Relaxed crystal structures

ZrIrBi (F-43m), relaxed in r2SCAN+rVV10:
{"group": "F-43m", "cell": {"a": 6.422}, "sites": [["Zr", "4a", 0, 0, 0], ["Ir", "4c", 0.25, 0.25, 0.25], ["Bi", "4b", 0.5, 0.5, 0.5]]}

ZrCoBi (F-43m), relaxed in r2SCAN+rVV10:
{"group": "F-43m", "cell": {"a": 6.162}, "sites": [["Zr", "4a", 0, 0, 0], ["Co", "4c", 0.25, 0.25, 0.25], ["Bi", "4b", 0.5, 0.5, 0.5]]}

HfIrBi (F-43m), relaxed in r2SCAN+rVV10:
{"group": "F-43m", "cell": {"a": 6.395}, "sites": [["Hf", "4a", 0, 0, 0], ["Ir", "4c", 0.25, 0.25, 0.25], ["Bi", "4b", 0.5, 0.5, 0.5]]}
